Relaxed surfaces of NiWO4 (P2/c)

Miller indices refer to the conventional cell with roughly a = 4.6 Å, b = 5.7 Å, c = 4.9 Å, beta = 90.1°. A slab's termination, or an adsorbate's site, needn't be the most stable one. Unless it was free, the lattice is the bulk crystal's, which may come from another functional.

A (010) slab with NH3 added as an adsorbate (H3NNi8O32W8), relaxed in r2SCAN with the first 30 atoms held:
52
Lattice="4.9005 0 0 -0.0272 9.16 0 0 0 24.6796" pbc="T T F"
O 2.786 1.126 6.12
O 4.551 3.454 6.12
O 2.773 5.706 6.12
O 4.537 8.034 6.12
Ni 1.218 2.29 6.506
Ni 1.205 6.87 6.506
W 3.676 0 7.18
W 3.662 4.58 7.18
O 0.311 1.038 7.657
O 2.126 3.542 7.657
O 0.297 5.618 7.656
O 2.112 8.122 7.656
O 2.776 1.003 8.867
O 4.562 3.578 8.867
O 2.762 5.583 8.867
O 4.548 8.158 8.867
W 1.225 0 9.297
W 1.211 4.58 9.297
Ni 3.669 2.29 10.19
Ni 3.655 6.87 10.19
O 0.463 1.188 10.413
O 1.973 3.392 10.413
O 0.449 5.768 10.413
O 1.96 7.972 10.413
O 2.913 1.188 11.767
O 4.424 3.392 11.767
O 2.9 5.768 11.767
O 4.41 7.972 11.767
Ni 1.218 2.29 11.989
Ni 1.205 6.87 11.99
W 3.682 4.591 12.888
W 3.631 9.147 12.882
O 0.303 1.009 13.308
O 2.136 3.573 13.307
O 0.334 5.587 13.315
O 2.073 8.159 13.31
O 2.739 1.028 14.528
O 4.602 3.541 14.504
O 2.778 5.626 14.55
O 4.527 8.124 14.52
W 1.182 0.01 14.978
W 1.255 4.57 14.992
Ni 3.668 2.302 15.63
Ni 3.663 6.892 15.809
O 0.296 1.125 16.076
O 2.122 3.427 16.063
O 0.368 5.634 16.094
O 1.963 8.031 16.076
N 4.319 7.757 17.544
H 4.264 8.77 17.488
H 0.4 7.507 17.611
H 3.829 7.448 18.373

A (010) slab with H2O added as an adsorbate (H2Ni8O33W8), relaxed in HSE06+D4 with the first 30 atoms held:
51
Lattice="4.9005 0 0 -0.0272 9.16 0 0 0 24.6796" pbc="T T F"
O 2.786 1.126 6.12
O 4.551 3.454 6.12
O 2.773 5.706 6.12
O 4.537 8.034 6.12
Ni 1.218 2.29 6.506
Ni 1.205 6.87 6.506
W 3.676 0 7.18
W 3.662 4.58 7.18
O 0.311 1.038 7.657
O 2.126 3.542 7.657
O 0.297 5.618 7.656
O 2.112 8.122 7.656
O 2.776 1.003 8.867
O 4.562 3.578 8.867
O 2.762 5.583 8.867
O 4.548 8.158 8.867
W 1.225 0 9.297
W 1.211 4.58 9.297
Ni 3.669 2.29 10.19
Ni 3.655 6.87 10.19
O 0.463 1.188 10.413
O 1.973 3.392 10.413
O 0.449 5.768 10.413
O 1.96 7.972 10.413
O 2.913 1.188 11.767
O 4.424 3.392 11.767
O 2.9 5.768 11.767
O 4.41 7.972 11.767
Ni 1.218 2.29 11.989
Ni 1.205 6.87 11.99
W 3.676 4.587 12.866
W 3.631 9.144 12.858
O 0.286 1.003 13.309
O 2.143 3.587 13.303
O 0.314 5.578 13.307
O 2.088 8.173 13.302
O 2.712 1.032 14.52
O 4.601 3.555 14.497
O 2.756 5.624 14.528
O 4.535 8.134 14.496
W 1.178 0.018 14.976
W 1.241 4.582 14.986
Ni 3.654 2.311 15.612
Ni 3.651 6.892 15.76
O 2.092 3.447 16.048
O 0.286 1.097 16.082
O 0.374 5.659 16.072
O 1.968 8.044 16.056
H 0.405 7.474 17.449
H 4.401 8.709 17.401
O 4.377 7.746 17.483

A (010) slab with NH3 added as an adsorbate (H3NNi8O32W8), relaxed in HSE06+D4 with the first 30 atoms held:
52
Lattice="4.9005 0 0 -0.0272 9.16 0 0 0 24.6796" pbc="T T F"
O 2.786 1.126 6.12
O 4.551 3.454 6.12
O 2.773 5.706 6.12
O 4.537 8.034 6.12
Ni 1.218 2.29 6.506
Ni 1.205 6.87 6.506
W 3.676 0 7.18
W 3.662 4.58 7.18
O 0.311 1.038 7.657
O 2.126 3.542 7.657
O 0.297 5.618 7.656
O 2.112 8.122 7.656
O 2.776 1.003 8.867
O 4.562 3.578 8.867
O 2.762 5.583 8.867
O 4.548 8.158 8.867
W 1.225 0 9.297
W 1.211 4.58 9.297
Ni 3.669 2.29 10.19
Ni 3.655 6.87 10.19
O 0.463 1.188 10.413
O 1.973 3.392 10.413
O 0.449 5.768 10.413
O 1.96 7.972 10.413
O 2.913 1.188 11.767
O 4.424 3.392 11.767
O 2.9 5.768 11.767
O 4.41 7.972 11.767
Ni 1.218 2.29 11.989
Ni 1.205 6.87 11.99
W 3.68 4.589 12.864
W 3.627 9.141 12.858
O 0.283 1.004 13.305
O 2.15 3.585 13.301
O 0.318 5.579 13.308
O 2.085 8.172 13.301
O 2.711 1.028 14.52
O 4.609 3.554 14.49
O 2.762 5.625 14.533
O 4.525 8.142 14.503
W 1.168 0.024 14.977
W 1.25 4.578 14.984
Ni 3.658 2.312 15.595
Ni 3.649 6.9 15.777
O 0.294 1.12 16.077
O 2.104 3.445 16.052
O 0.378 5.634 16.082
O 1.936 8.044 16.06
N 4.301 7.755 17.527
H 4.282 8.767 17.461
H 0.368 7.469 17.615
H 3.784 7.469 18.347
